Relaxed structures from a DFT study of gaseous SeHI; name: hydridoiodoselenium

They can include metastable forms and fragments. An ion may have rearranged or come apart. Learned potentials proposed many of the starting structures.

The neutral form of SeHI (1 H, 1 I and 1 Se atoms, singlet), relaxed in ωB97X-D3(BJ):
3
pbc="F F F"
Se 0.549 0.609 -0.436
H 1.164 -0.634 0.031
I -1.713 0.025 0.406

The cation of SeHI (1 H, 1 I and 1 Se atoms, charge +1, doublet), relaxed in ωB97X-D3(BJ):
3
pbc="F F F"
Se 0.396 0.696 -0.395
H 1.227 -0.488 -0.106
I -1.623 -0.208 0.502

The anion of SeHI (1 H, 1 I and 1 Se atoms, charge -1, doublet), relaxed in ωB97X-D3(BJ):
3
pbc="F F F"
Se 0.687 0.926 0.102
H 0.104 0.349 1.313
I -0.791 -1.275 -1.415
